Relaxed structures: R-3c InF3(10-14) on I4/mmm Ba2HfS4(001)

2 cells of InF3(10-14) on 3 of Ba2HfS4(001), with [1-210] along [010]; the film is strained by −3.2% and −3.8% in the plane and +2.8% along its normal. The learned potential PET-MAD placed the film on the substrate, for up to three pairs of terminations. DFT then relaxed up to 6 Å on each side of the interface, with the rest of the substrate held and the rest of the film rigid, and the same atoms of each slab alone.

The interface (18 Ba, 84 F, 9 Hf, 28 In and 36 S atoms), relaxed in r2SCAN+rVV10:
175
Lattice="4.9221 0 0 0 14.7663 0 0 0 56" pbc="T T F"
S 4.919 4.919 6.932
S 4.919 9.841 6.932
S 4.919 14.763 6.932
Ba 2.464 2.459 7.351
Ba 2.464 7.381 7.351
Ba 2.464 12.303 7.351
S 0.004 2.459 9.492
Hf 0.001 4.92 9.451
S 2.462 4.919 9.491
S 0.004 7.381 9.492
Hf 0.001 9.842 9.451
S 2.462 9.841 9.491
S 0.004 12.303 9.492
Hf 0.001 14.764 9.451
S 2.462 14.764 9.491
Ba 2.461 2.461 11.726
Ba 2.461 7.383 11.726
Ba 2.461 12.305 11.726
S 0 0 12.044
S 0 4.922 12.044
S 0 9.844 12.044
S 2.461 2.461 14.8
S 2.461 7.383 14.8
S 2.461 12.305 14.8
Ba 0 0 15.118
Ba 0 4.922 15.118
Ba 0 9.844 15.118
S 2.461 0 17.356
S 0 2.461 17.356
Hf 2.461 2.461 17.356
S 2.461 4.922 17.356
S 0 7.383 17.356
Hf 2.461 7.383 17.356
S 2.461 9.844 17.356
S 0 12.305 17.356
Hf 2.461 12.305 17.356
Ba 0 0 19.594
Ba 0 4.922 19.594
Ba 0 9.844 19.594
S 2.461 2.461 19.913
S 2.461 7.383 19.913
S 2.461 12.305 19.913
S 0 0 22.668
S 0 4.922 22.668
S 0 9.844 22.668
Ba 2.461 2.461 22.987
Ba 2.461 7.383 22.987
Ba 2.461 12.305 22.987
S 4.902 7.395 25.039
Hf 4.883 9.85 25.147
S 2.525 0.007 25.224
S 2.467 4.897 25.22
Hf 4.92 4.925 25.22
S 2.415 9.9 25.166
S 0.001 12.295 25.177
Hf 0.062 14.75 25.172
S 0.033 2.442 25.472
Ba 2.35 7.501 27.327
S 4.673 9.635 27.697
Ba 2.603 12.22 27.68
S 0.108 5.366 27.763
S 0.291 14.415 27.781
Ba 2.664 1.915 27.934
F 0.301 2.586 28.909
F 1.917 10.661 29.539
F 2.847 14.42 29.474
F 2.725 6.8 29.666
F 4.192 11.963 29.93
In 4.601 6.128 30.041
F 0.608 7.948 30.249
In 0.062 9.992 30.155
In 4.782 13.99 30.218
F 3.48 4.241 30.26
F 0.779 0.981 30.883
In 0.005 2.949 30.882
F 3.187 1.8 31.204
F 1.08 4.862 31.232
F 3.381 9.141 31.237
F 1.35 12.896 31.255
F 3.948 6.276 32.061
F 0.837 10.154 32.103
F 3.842 13.945 32.102
F 0.701 2.755 32.738
F 3.236 3.679 33.018
F 1.526 7.399 32.957
In 2.35 5.537 33.083
In 2.427 9.265 33.078
F 3.317 11.132 33.084
In 2.338 12.914 33.095
In 2.433 1.726 33.159
F 1.429 14.739 33.319
F 0.731 4.864 34.117
F 4.003 8.437 34.139
F 0.77 12.091 34.149
F 4.039 1.006 34.16
F 1.57 2.155 34.992
F 3.228 5.839 34.997
F 1.57 9.538 34.992
F 3.228 13.222 34.997
In 4.864 1.389 36.017
F 3.968 3.235 36.018
In 4.863 5.081 36.017
F 0.836 6.926 36.015
In 4.864 8.773 36.017
F 3.968 10.618 36.018
In 4.863 12.464 36.017
F 0.836 14.309 36.015
F 3.229 0.628 37.038
F 1.572 4.315 37.039
F 3.229 8.011 37.038
F 1.572 11.698 37.039
F 0.767 1.697 37.911
F 4.032 5.396 37.906
F 0.767 9.08 37.911
F 4.032 12.779 37.906
In 2.402 0.938 38.931
F 3.297 2.784 38.929
In 2.403 4.63 38.931
F 1.507 6.476 38.932
In 2.402 8.322 38.931
F 3.297 10.167 38.929
In 2.403 12.013 38.931
F 1.507 13.859 38.932
F 4.033 0.172 39.953
F 0.768 3.869 39.952
F 4.033 7.556 39.953
F 0.768 11.252 39.952
F 1.57 1.254 40.819
F 3.228 4.938 40.825
F 1.57 8.637 40.819
F 3.228 12.321 40.825
In 4.864 0.488 41.844
F 3.968 2.334 41.846
In 4.863 4.179 41.845
F 0.836 6.025 41.843
In 4.864 7.871 41.844
F 3.968 9.717 41.846
In 4.863 11.563 41.845
F 0.836 13.408 41.843
F 1.572 3.414 42.866
F 3.229 7.11 42.866
F 1.572 10.797 42.866
F 3.229 14.493 42.866
F 0.752 0.839 43.733
F 4.045 4.528 43.729
F 0.752 8.222 43.733
F 4.045 11.912 43.729
In 2.36 0.062 44.742
F 3.302 1.883 44.743
In 2.439 3.752 44.746
F 1.499 5.576 44.732
In 2.36 7.445 44.742
F 3.302 9.266 44.743
In 2.439 11.135 44.746
F 1.499 12.959 44.732
F 0.852 2.891 45.744
F 3.953 6.581 45.727
F 0.852 10.274 45.744
F 3.953 13.964 45.727
F 1.497 0.328 46.655
F 3.315 4.014 46.653
F 1.497 7.711 46.655
F 3.315 11.397 46.653
F 0.914 5.113 47.514
F 0.914 12.496 47.514
F 3.919 1.414 47.555
In 0.034 3.242 47.628
In 4.774 6.916 47.61
F 3.919 8.797 47.555
In 0.034 10.625 47.628
In 4.774 14.299 47.61
F 1.068 2.412 49.048
F 3.745 6.024 48.999
F 1.068 9.795 49.048
F 3.745 13.407 48.999

The strained slab of R-3c InF3(10-14) alone (84 F and 28 In atoms), relaxed in r2SCAN+rVV10:
112
Lattice="4.9221 0 0 0 14.7663 0 0 0 33.6" pbc="T T F"
F 1.315 2.526 6.628
F 1.318 9.908 6.629
F 4.125 0.074 7.135
F 4.127 7.457 7.132
F 4.309 4.127 7.888
F 4.308 11.509 7.888
In 0.098 2.013 8.042
In 0.099 9.395 8.043
In 0.03 6.005 8.289
In 0.028 13.388 8.29
F 1.232 0.276 8.573
F 1.234 7.66 8.573
F 3.396 1.622 9.21
F 1.688 5.124 9.168
F 3.397 9.006 9.211
F 1.688 12.509 9.168
F 0.888 2.607 9.929
F 0.888 9.99 9.929
F 4.037 6.297 10.099
F 4.037 13.681 10.1
In 2.428 1.822 11.053
F 3.333 3.672 11.102
In 2.41 5.493 11.107
In 2.428 9.205 11.052
F 3.333 11.056 11.103
In 2.41 12.876 11.108
F 1.553 7.348 11.198
F 1.553 14.732 11.197
F 4.055 1.071 12.101
F 0.779 4.716 12.095
F 4.055 8.454 12.101
F 0.779 12.099 12.095
F 1.607 2.164 12.957
F 3.264 5.849 12.962
F 1.607 9.548 12.957
F 3.264 13.232 12.962
In 4.9 1.399 13.982
F 4.005 3.245 13.984
In 4.9 5.09 13.982
F 0.872 6.936 13.98
In 4.9 8.782 13.982
F 4.005 10.628 13.984
In 4.9 12.473 13.982
F 0.872 14.319 13.98
F 3.266 0.638 15.003
F 1.609 4.324 15.004
F 3.266 8.021 15.003
F 1.609 11.708 15.004
F 0.803 1.706 15.876
F 4.068 5.405 15.871
F 0.803 9.09 15.876
F 4.068 12.789 15.871
In 2.439 0.948 16.896
F 3.333 2.793 16.894
In 2.439 4.64 16.896
F 1.544 6.486 16.897
In 2.439 8.331 16.896
F 3.333 10.177 16.894
In 2.439 12.023 16.896
F 1.544 13.869 16.897
F 4.069 0.182 17.918
F 0.804 3.879 17.917
F 4.069 7.565 17.918
F 0.804 11.262 17.917
F 1.607 1.263 18.785
F 3.264 4.947 18.79
F 1.607 8.646 18.785
F 3.264 12.331 18.79
In 4.9 0.498 19.81
F 4.005 2.343 19.811
In 4.9 4.189 19.81
F 0.872 6.034 19.808
In 4.9 7.881 19.81
F 4.005 9.726 19.811
In 4.9 11.572 19.81
F 0.872 13.418 19.808
F 1.609 3.423 20.832
F 3.266 7.119 20.831
F 1.609 10.806 20.832
F 3.266 14.503 20.831
F 0.788 0.849 21.698
F 4.081 4.538 21.694
F 0.788 8.232 21.698
F 4.081 11.921 21.694
In 2.397 0.071 22.707
F 3.338 1.893 22.708
In 2.475 3.762 22.712
F 1.536 5.585 22.698
In 2.397 7.454 22.707
F 3.338 9.276 22.708
In 2.475 11.145 22.712
F 1.536 12.968 22.698
F 0.888 2.901 23.709
F 3.989 6.591 23.693
F 0.888 10.284 23.709
F 3.989 13.974 23.693
F 1.533 0.338 24.62
F 3.351 4.024 24.618
F 1.533 7.721 24.62
F 3.351 11.407 24.618
F 3.956 1.423 25.52
F 0.951 5.122 25.48
F 3.956 8.807 25.52
F 0.951 12.505 25.48
In 0.07 3.252 25.593
In 4.811 6.925 25.575
In 0.07 10.635 25.593
In 4.811 14.309 25.575
F 1.104 2.422 27.013
F 3.781 6.034 26.965
F 1.104 9.805 27.013
F 3.781 13.417 26.965
